Relaxed structures: In0.5625Al0.0625Ga0.375As/AlAs0.5625Sb0.4375 on InP(001)

Each layer is strained to the substrate's lattice, and an alloy is one quasirandom cell.

A superlattice of the two layers (Al26As39Ga7In15Sb9), relaxed in r2SCAN:
96
Lattice="8.3226 0 0 0 8.3226 0 0 0 35.3321" pbc="T T T"
In 0.001 4.137 0.646
In 8.291 0.026 0.656
In 4.19 0.097 0.723
Al 4.162 4.053 0.72
As 2.162 4.134 2.111
As 2.06 0.003 2.231
As 6.166 4.052 2.159
As 6.26 0.104 2.326
Ga 6.247 2.14 3.717
In 2.096 6.184 3.727
In 6.227 6.183 3.715
In 2.071 2.118 3.756
As 4.275 2.172 5.191
As 8.205 2.181 5.207
As 4.165 6.139 5.314
As 8.319 6.134 5.29
In 4.203 0.032 6.707
In 8.28 0.023 6.722
Ga 4.202 4.117 6.7
Ga 8.285 4.129 6.706
As 2.085 4.056 8.027
As 6.241 4.156 8.14
As 2.094 0.099 8.226
As 6.226 8.312 8.337
Ga 2.099 2.137 9.572
Ga 6.229 2.125 9.586
In 2.106 6.182 9.599
Ga 6.229 6.184 9.607
As 0.001 2.109 10.901
As 4.166 2.196 10.982
As 8.218 6.223 11.021
As 4.279 6.127 11.1
In 4.196 0.037 12.502
In 8.28 0.047 12.515
Al 4.211 4.124 12.525
In 8.27 4.122 12.553
As 2.188 4.161 13.903
As 2.082 8.314 14.026
As 6.231 0.113 14.15
As 6.13 4.047 14.082
In 2.116 2.125 15.527
In 2.099 6.188 15.541
Ga 6.206 2.096 15.597
In 6.221 6.226 15.573
As 8.251 2.123 17.001
As 4.232 2.1 17.094
As 0.012 6.209 17.124
As 4.146 6.22 17.17
Al 0.067 0.043 18.346
Al 4.083 0.013 18.426
Al 4.18 4.146 18.514
Al 8.303 4.125 18.465
As 2.048 0.04 19.813
As 2.06 4.127 19.822
Sb 6.265 0.013 19.899
As 6.263 4.137 19.905
Al 1.999 6.241 21.14
Al 2.066 2.09 21.241
Al 6.352 6.137 21.338
Al 6.248 2.173 21.405
As 0.057 2.098 22.695
As 4.097 2.102 22.689
As 0.083 6.227 22.695
Sb 4.108 6.235 22.732
Al 0.103 0.009 24.057
Al 0.119 4.157 24.077
Al 4.046 0.134 24.175
Al 4.03 4.041 24.198
As 2.034 0.044 25.605
Sb 6.275 0.048 25.601
As 2.031 4.123 25.613
Sb 6.275 4.123 25.607
Al 2.064 6.233 26.925
Al 1.973 2.097 27.046
Al 6.242 6.251 27.138
Al 6.382 2.082 27.262
As 0.087 2.101 28.647
Sb 4.111 2.1 28.618
Sb 0.063 6.239 28.638
Sb 4.085 6.222 28.619
Al 0.131 0.119 30.103
Al 4.014 0.003 30.179
Al 0.041 4.059 30.155
Al 4.133 4.157 30.258
As 6.281 4.12 31.546
Sb 6.252 0.031 31.567
As 2.05 4.139 31.62
As 2.053 0.037 31.656
Al 6.356 6.128 32.976
Al 1.987 6.234 32.971
Al 2.091 2.107 33.052
Al 6.224 2.187 33.087
As 0.003 2.089 34.37
As 0.001 6.235 34.411
As 4.15 2.189 34.461
Sb 4.178 6.148 34.464
